Relaxed point defects in W3MoSe8 (P-6m2)

Each is one defect in a periodic cell, named by the atoms that it adds and removes. Nearby atoms may have rearranged, and its site needn't be the most stable one. Unless it was free, the lattice is the bulk crystal's, which may come from another functional.

As in place of one Se atom (AsMo19Se151W57, charge -1), relaxed in r2SCAN+rVV10:
228
Lattice="11.5542 8.5767 0 -1.6506 14.2946 0 4.9518 -2.8589 26.271" pbc="T T T"
W -0.001 0.001 0.001
W 1.65 2.859 0.001
W 0 5.718 0.001
W 3.301 5.718 0.001
W 6.602 5.718 0.001
W 1.65 8.577 0.002
W 4.951 8.577 0.002
W 8.252 8.577 0.001
W -0.001 11.436 0.001
W 3.3 11.436 0.001
W 6.602 11.436 0.001
W 9.903 11.436 0.001
W 1.65 14.295 0.001
W 4.951 14.295 0.001
W 8.252 14.295 0.001
W 3.3 17.154 0.001
W 6.602 17.154 0.001
W 9.903 17.154 0.001
W 8.252 20.013 0.001
Se 1.649 4.763 1.666
Se 4.95 4.763 1.667
Se -0.002 7.622 1.666
Se 3.299 7.622 1.667
Se 6.6 7.622 1.667
Se 9.901 7.622 1.666
Se 1.648 10.481 1.667
Se 4.95 10.482 1.666
Se 8.251 10.481 1.666
Se 11.552 10.481 1.666
Se -0.002 13.34 1.666
Se 3.299 13.34 1.666
Se 6.6 13.34 1.666
Se 9.901 13.34 1.666
Se 1.648 16.199 1.666
Se 4.95 16.199 1.666
Se 8.251 16.199 1.666
Se 6.6 19.058 1.667
Se 9.901 19.058 1.666
Se 1.651 2.86 4.918
Se 4.953 2.86 4.917
Se 3.303 5.719 4.917
Se 6.604 5.719 4.917
Se 1.652 8.578 4.917
Se 4.954 8.578 4.917
Se 8.256 8.579 4.918
Se 11.556 8.58 4.918
Se 0.002 11.438 4.917
Se 3.303 11.437 4.917
Se 6.605 11.437 4.917
Se 9.907 11.436 4.918
Se 1.651 14.296 4.917
Se 4.953 14.296 4.917
Se 8.255 14.295 4.917
Se 11.556 14.295 4.918
Se 6.604 17.155 4.917
Se 9.905 17.155 4.917
Se 8.255 20.015 4.917
W 3.301 1.906 6.581
W 1.651 4.764 6.581
W 4.952 4.765 6.581
W 8.253 4.765 6.581
W 3.302 7.623 6.581
W 6.603 7.623 6.58
W 9.905 7.624 6.581
W 1.651 10.482 6.581
W 4.952 10.483 6.581
W 8.254 10.483 6.581
W 11.554 10.482 6.585
W -0.001 13.342 6.581
W 3.301 13.341 6.58
W 6.602 13.341 6.581
W 9.904 13.34 6.581
W 4.952 16.2 6.58
W 8.253 16.2 6.581
W 11.554 16.2 6.581
W 9.904 19.059 6.581
Se 4.953 2.86 8.247
Se 3.303 5.719 8.247
Se 6.604 5.72 8.247
Se 9.906 5.72 8.247
Se 1.652 8.578 8.247
Se 4.954 8.578 8.246
Se 8.255 8.579 8.247
Se 3.303 11.438 8.246
Se 6.605 11.437 8.247
Se 1.652 14.296 8.247
Se 4.953 14.296 8.246
Se 8.255 14.295 8.247
Se 11.556 14.296 8.247
Se 6.604 17.155 8.246
Se 9.905 17.155 8.246
Se 11.556 20.014 8.247
Se 1.652 2.86 8.25
Se 11.556 8.579 8.251
Se 9.906 11.437 8.251
As 11.556 10.481 11.434
Se 3.287 1.902 11.472
Se 1.641 4.75 11.472
Se 4.945 4.758 11.47
Se 8.254 4.766 11.468
Se 3.297 7.619 11.467
Se 6.601 7.619 11.468
Se 9.913 7.638 11.472
Se 13.201 7.639 11.472
Se 1.653 10.488 11.467
Se 4.96 10.477 11.467
Se 8.274 10.479 11.472
Se 3.309 13.338 11.468
Se 6.615 13.335 11.471
Se 9.916 13.327 11.472
Se 4.953 16.195 11.468
Se 8.26 16.198 11.468
Se 11.555 16.204 11.468
Se 9.906 19.069 11.471
Mo 3.314 -0.005 13.129
Mo 4.955 2.854 13.131
Mo 3.3 5.718 13.131
Mo 6.6 5.714 13.128
Mo 9.903 5.721 13.131
Mo 1.653 8.583 13.128
Mo 4.951 8.573 13.128
Mo 8.248 8.571 13.129
Mo 11.558 8.586 13.14
Mo 3.31 11.433 13.128
Mo 6.609 11.431 13.131
Mo 9.915 11.431 13.141
Mo 13.201 11.431 13.139
Mo 4.962 14.29 13.129
Mo 8.261 14.297 13.132
Mo 11.557 14.305 13.13
Mo 6.606 17.153 13.127
Mo 9.908 17.162 13.129
Mo 11.561 20.017 13.132
Se 3.306 1.897 14.793
Se 6.607 1.901 14.788
Se 4.948 4.759 14.788
Se 8.251 4.763 14.788
Se 3.299 7.622 14.789
Se 6.599 7.618 14.789
Se 9.898 7.624 14.793
Se 13.216 7.625 14.794
Se 1.656 10.485 14.79
Se 4.957 10.476 14.789
Se 8.254 10.472 14.793
Se 11.557 10.481 14.799
Se 3.311 13.337 14.79
Se 6.612 13.336 14.789
Se 9.912 13.346 14.794
Se 13.2 13.345 14.793
Se 8.257 16.203 14.788
Se 11.556 16.207 14.79
Se 9.906 19.066 14.789
Se 3.303 0.002 18.032
Se 4.954 2.86 18.032
Se 8.255 2.86 18.032
Se 3.303 5.719 18.032
Se 6.605 5.719 18.032
Se 9.906 5.72 18.032
Se 13.207 5.719 18.032
Se 4.954 8.578 18.032
Se 8.255 8.578 18.032
Se 11.557 8.578 18.032
Se 3.303 11.437 18.033
Se 6.604 11.437 18.032
Se 9.906 11.437 18.032
Se 13.207 11.437 18.032
Se 4.954 14.296 18.032
Se 8.255 14.295 18.032
Se 11.556 14.295 18.032
Se 9.906 17.155 18.032
Se 13.207 17.154 18.032
W 4.952 -0.953 19.698
W 3.302 1.906 19.698
W 6.603 1.906 19.698
W 4.952 4.764 19.698
W 8.254 4.764 19.698
W 11.555 4.764 19.698
W 3.302 7.623 19.698
W 6.603 7.623 19.698
W 9.904 7.623 19.699
W 13.205 7.623 19.698
W 4.952 10.482 19.699
W 8.253 10.482 19.699
W 11.555 10.482 19.698
W 6.603 13.341 19.699
W 9.904 13.341 19.698
W 13.205 13.341 19.698
W 8.253 16.2 19.698
W 11.554 16.199 19.698
W 13.205 19.059 19.699
Se 6.604 0.002 21.362
Se 4.954 2.86 21.362
Se 8.255 2.86 21.362
Se 3.303 5.719 21.362
Se 6.605 5.719 21.362
Se 9.906 5.719 21.362
Se 13.207 5.719 21.363
Se 4.954 8.578 21.362
Se 8.255 8.578 21.363
Se 11.557 8.578 21.363
Se 14.857 8.578 21.363
Se 3.303 11.437 21.363
Se 6.604 11.437 21.363
Se 9.906 11.437 21.363
Se 13.207 11.437 21.362
Se 8.255 14.296 21.362
Se 11.556 14.295 21.362
Se 9.906 17.155 21.362
Se 13.207 17.154 21.362
Se 4.95 -0.954 24.607
Se 6.6 1.904 24.607
Se 9.901 1.905 24.607
Se 4.95 4.763 24.608
Se 8.251 4.764 24.608
Se 11.552 4.764 24.607
Se 6.6 7.622 24.607
Se 9.901 7.622 24.607
Se 13.203 7.622 24.607
Se 4.95 10.481 24.607
Se 8.251 10.481 24.607
Se 11.552 10.481 24.607
Se 14.853 10.481 24.607
Se 6.6 13.34 24.607
Se 9.901 13.34 24.607
Se 13.203 13.34 24.607
Se 11.552 16.199 24.607
Se 14.853 16.199 24.607
Se 13.203 19.058 24.607

As in place of one Se atom (AsMo19Se151W57, atomic moments summing to 0.9 μB), relaxed in r2SCAN+rVV10:
228
Lattice="11.5542 8.5767 0 -1.6506 14.2946 0 4.9518 -2.8589 26.271" pbc="T T T"
W 1.65 2.859 0.003
W 0 5.718 0.004
W 3.301 5.718 0.004
W 6.602 5.718 0.004
W 1.65 8.577 0.004
W 4.951 8.577 0.004
W 8.252 8.577 0.004
W 11.553 8.577 0.004
W -0.001 11.436 0.004
W 3.3 11.436 0.004
W 6.602 11.436 0.003
W 9.903 11.436 0.003
W 1.65 14.295 0.004
W 4.951 14.295 0.003
W 8.252 14.295 0.003
W 3.3 17.154 0.004
W 6.602 17.154 0.004
W 9.903 17.154 0.004
W 8.252 20.013 0.004
Se 1.649 4.763 1.668
Se 4.95 4.763 1.668
Se -0.002 7.622 1.668
Se 3.299 7.622 1.668
Se 6.6 7.622 1.668
Se 9.901 7.622 1.668
Se 1.648 10.481 1.668
Se 4.95 10.482 1.668
Se 8.251 10.481 1.668
Se 11.552 10.481 1.668
Se -0.002 13.34 1.668
Se 3.299 13.34 1.668
Se 6.6 13.34 1.668
Se 9.901 13.34 1.668
Se 1.648 16.199 1.668
Se 4.95 16.199 1.668
Se 8.251 16.199 1.668
Se 6.6 19.058 1.668
Se 9.901 19.058 1.668
Se 1.65 2.859 4.942
Se 4.951 2.86 4.941
Se 3.301 5.718 4.941
Se 6.603 5.719 4.94
Se 1.651 8.577 4.939
Se 4.953 8.577 4.94
Se 8.255 8.578 4.942
Se 11.555 8.578 4.941
Se 0 11.437 4.94
Se 3.302 11.436 4.939
Se 6.604 11.436 4.941
Se 9.905 11.436 4.941
Se 1.65 14.296 4.942
Se 4.952 14.295 4.939
Se 8.254 14.294 4.94
Se 11.555 14.294 4.941
Se 6.602 17.154 4.939
Se 9.904 17.154 4.939
Se 8.254 20.015 4.94
W 3.299 1.905 6.607
W 1.65 4.763 6.607
W 4.952 4.764 6.605
W 8.253 4.764 6.604
W 3.3 7.623 6.604
W 6.602 7.623 6.605
W 9.904 7.624 6.607
W 1.649 10.481 6.603
W 4.951 10.482 6.604
W 8.254 10.483 6.607
W 11.553 10.482 6.608
W -0.002 13.341 6.607
W 3.3 13.34 6.604
W 6.601 13.341 6.604
W 9.903 13.339 6.606
W 4.951 16.2 6.604
W 8.252 16.199 6.603
W 11.553 16.199 6.603
W 9.903 19.058 6.604
Se 1.649 2.858 8.271
Se 4.953 2.86 8.267
Se 3.303 5.719 8.267
Se 6.604 5.719 8.267
Se 9.905 5.718 8.267
Se 1.651 8.577 8.266
Se 4.952 8.578 8.267
Se 8.254 8.578 8.268
Se 11.555 8.58 8.272
Se 3.301 11.436 8.267
Se 6.603 11.437 8.267
Se 9.907 11.435 8.271
Se 1.651 14.295 8.268
Se 4.952 14.295 8.267
Se 8.253 14.295 8.267
Se 11.555 14.296 8.267
Se 6.603 17.154 8.266
Se 9.904 17.153 8.266
Se 11.554 20.012 8.267
As 11.567 10.486 11.444
Se 3.305 1.905 11.465
Se 1.653 4.762 11.465
Se 4.955 4.762 11.467
Se 8.263 4.769 11.465
Se 3.307 7.626 11.464
Se 6.607 7.622 11.464
Se 9.919 7.637 11.466
Se 13.215 7.637 11.465
Se 1.664 10.492 11.463
Se 4.968 10.482 11.464
Se 8.277 10.483 11.466
Se 3.322 13.341 11.463
Se 6.625 13.34 11.467
Se 9.924 13.339 11.466
Se 4.965 16.199 11.465
Se 8.269 16.205 11.465
Se 11.565 16.213 11.463
Se 9.916 19.073 11.467
Mo 3.326 -0.003 13.12
Mo 4.966 2.857 13.124
Mo 3.308 5.723 13.124
Mo 6.608 5.717 13.122
Mo 9.911 5.724 13.125
Mo 1.662 8.587 13.123
Mo 4.961 8.578 13.122
Mo 8.256 8.575 13.119
Mo 11.568 8.587 13.127
Mo 3.319 11.438 13.123
Mo 6.617 11.434 13.124
Mo 9.923 11.437 13.127
Mo 13.213 11.436 13.124
Mo 4.973 14.293 13.123
Mo 8.272 14.302 13.125
Mo 11.566 14.313 13.12
Mo 6.617 17.157 13.123
Mo 9.916 17.167 13.124
Mo 11.571 20.021 13.125
Se 3.315 1.9 14.782
Se 6.617 1.905 14.781
Se 4.957 4.763 14.781
Se 8.261 4.768 14.782
Se 3.309 7.627 14.783
Se 6.609 7.622 14.782
Se 9.908 7.629 14.782
Se 13.226 7.631 14.784
Se 1.666 10.49 14.784
Se 4.966 10.481 14.783
Se 8.265 10.477 14.782
Se 11.567 10.486 14.785
Se 3.321 13.342 14.783
Se 6.623 13.341 14.782
Se 13.209 13.349 14.783
Se 9.923 13.351 14.784
Se 8.267 16.208 14.783
Se 11.565 16.212 14.784
Se 9.915 19.071 14.783
Se 3.303 0.002 18.031
Se 4.954 2.86 18.031
Se 8.255 2.86 18.031
Se 3.303 5.719 18.031
Se 6.605 5.719 18.031
Se 9.906 5.72 18.031
Se 13.207 5.719 18.031
Se 4.954 8.578 18.032
Se 8.256 8.578 18.032
Se 11.557 8.578 18.031
Se 3.303 11.437 18.032
Se 6.605 11.437 18.032
Se 9.906 11.437 18.031
Se 13.207 11.437 18.031
Se 4.954 14.296 18.032
Se 8.255 14.295 18.031
Se 11.556 14.295 18.031
Se 9.906 17.155 18.032
Se 13.207 17.155 18.032
W 4.952 -0.953 19.696
W 3.302 1.906 19.696
W 6.603 1.906 19.696
W 4.953 4.764 19.695
W 8.254 4.765 19.695
W 11.555 4.764 19.696
W 3.302 7.623 19.696
W 6.603 7.623 19.696
W 9.905 7.623 19.696
W 13.206 7.623 19.696
W 4.952 10.482 19.696
W 8.254 10.482 19.696
W 11.555 10.482 19.696
W 6.603 13.341 19.696
W 9.904 13.341 19.696
W 13.205 13.341 19.696
W 8.254 16.2 19.696
W 11.555 16.199 19.696
W 13.205 19.059 19.696
Se 6.604 0.002 21.36
Se 4.954 2.861 21.36
Se 8.255 2.86 21.36
Se 3.303 5.719 21.36
Se 6.605 5.719 21.36
Se 9.906 5.719 21.36
Se 13.207 5.719 21.361
Se 4.954 8.578 21.36
Se 8.255 8.578 21.361
Se 11.557 8.578 21.361
Se 14.858 8.578 21.361
Se 3.303 11.437 21.361
Se 6.604 11.437 21.361
Se 9.906 11.437 21.361
Se 13.207 11.437 21.36
Se 8.255 14.296 21.36
Se 11.556 14.295 21.361
Se 9.906 17.155 21.36
Se 13.207 17.154 21.36
Se 4.95 -0.954 24.61
Se 6.6 1.904 24.61
Se 9.901 1.905 24.61
Se 4.95 4.763 24.61
Se 8.251 4.764 24.61
Se 11.552 4.764 24.61
Se 6.6 7.622 24.61
Se 9.901 7.622 24.61
Se 13.203 7.622 24.61
Se 4.95 10.481 24.61
Se 8.251 10.481 24.61
Se 11.552 10.481 24.61
Se 14.853 10.481 24.61
Se 6.6 13.34 24.609
Se 9.901 13.34 24.61
Se 13.202 13.34 24.61
Se 11.552 16.199 24.61
Se 14.853 16.199 24.61
Se 13.202 19.058 24.61

One Se vacancy (Mo9Se71W27), relaxed in r2SCAN+rVV10:
107
Lattice="-9.9036 0 0 4.9518 -8.5767 0 0 0 26.271" pbc="T T T"
Se -4.952 -6.671 1.641
Se -1.651 -6.671 1.641
Se 1.651 -6.671 1.641
Se -6.602 -3.812 1.641
Se -3.301 -3.812 1.641
Se 0 -3.812 1.641
Se -8.253 -0.953 1.641
Se -4.952 -0.953 1.641
Se -1.651 -0.953 1.641
Se -3.299 -5.717 4.883
Se 0 -5.717 4.888
Se 3.299 -5.717 4.883
Se -4.952 -2.858 4.887
Se -1.65 -2.859 4.888
Se 1.65 -2.859 4.888
Se -6.602 0 4.887
Se -3.302 0 4.887
Se 0 -0.002 4.883
W -4.952 -6.671 6.544
W -1.651 -6.671 6.552
W 1.651 -6.671 6.552
W -6.602 -3.813 6.552
W -3.302 -3.813 6.552
W 0 -3.812 6.554
W -8.253 -0.952 6.552
W -4.952 -0.953 6.553
W -1.65 -0.952 6.552
Se -4.952 -8.571 8.214
Se -6.598 -5.721 8.214
Se -3.306 -5.721 8.214
Se 0 -5.72 8.218
Se -8.252 -2.858 8.218
Se -4.952 -2.86 8.217
Se -1.652 -2.858 8.218
Se -6.603 0.001 8.217
Se -3.3 0.001 8.217
Se -1.726 -6.673 11.443
Se 1.726 -6.673 11.443
Se -6.562 -3.876 11.443
Se -3.341 -3.876 11.443
Se 0 -3.812 11.408
Se -8.289 -0.886 11.443
Se -1.615 -0.886 11.443
Se -4.952 -0.953 11.459
Mo -1.676 -8.562 13.101
Mo 1.676 -8.562 13.101
Mo -4.952 -8.501 13.134
Mo -6.537 -5.756 13.134
Mo -3.367 -5.756 13.134
Mo 0 -5.715 13.072
Mo -4.952 -2.889 13.101
Mo -1.648 -2.86 13.072
Mo 1.648 -2.86 13.072
Se 0 -3.812 14.719
Se -4.952 -0.953 14.743
Se -4.952 -6.671 14.825
Se -1.662 -6.647 14.753
Se 1.662 -6.647 14.753
Se -6.617 -3.833 14.753
Se -3.286 -3.833 14.753
Se -8.279 -0.955 14.753
Se -1.625 -0.955 14.753
Se -3.301 -5.718 18.007
Se 0 -5.718 18.007
Se 3.301 -5.718 18.007
Se -4.952 -2.859 18.006
Se -1.65 -2.859 18.007
Se 1.65 -2.859 18.007
Se -6.602 0 18.006
Se -3.302 0 18.006
Se 0 -0.001 18.007
W -4.952 -6.671 19.672
W -1.65 -6.671 19.672
W 1.65 -6.671 19.672
W -6.602 -3.812 19.672
W -3.301 -3.812 19.672
W 0 -3.812 19.672
W -8.253 -0.953 19.672
W -4.952 -0.953 19.672
W -1.651 -0.953 19.672
Se -3.301 -5.718 21.337
Se 0 -5.718 21.337
Se 3.301 -5.718 21.337
Se -4.952 -2.859 21.337
Se -1.651 -2.859 21.337
Se 1.651 -2.859 21.337
Se -6.602 0 21.337
Se -3.301 0 21.337
Se 0 0 21.337
Se -4.952 -6.671 24.582
Se -1.651 -6.671 24.582
Se 1.651 -6.671 24.582
Se -6.602 -3.812 24.582
Se -3.301 -3.812 24.582
Se 0 -3.812 24.581
Se -8.253 -0.953 24.582
Se -4.952 -0.953 24.581
Se -1.651 -0.953 24.582
W -3.301 -5.718 26.247
W 0 -5.718 26.247
W 3.301 -5.718 26.247
W -4.952 -2.859 26.247
W -1.651 -2.859 26.247
W 1.651 -2.859 26.247
W -6.602 0 26.247
W -3.301 0 26.247
W 0 0 26.247
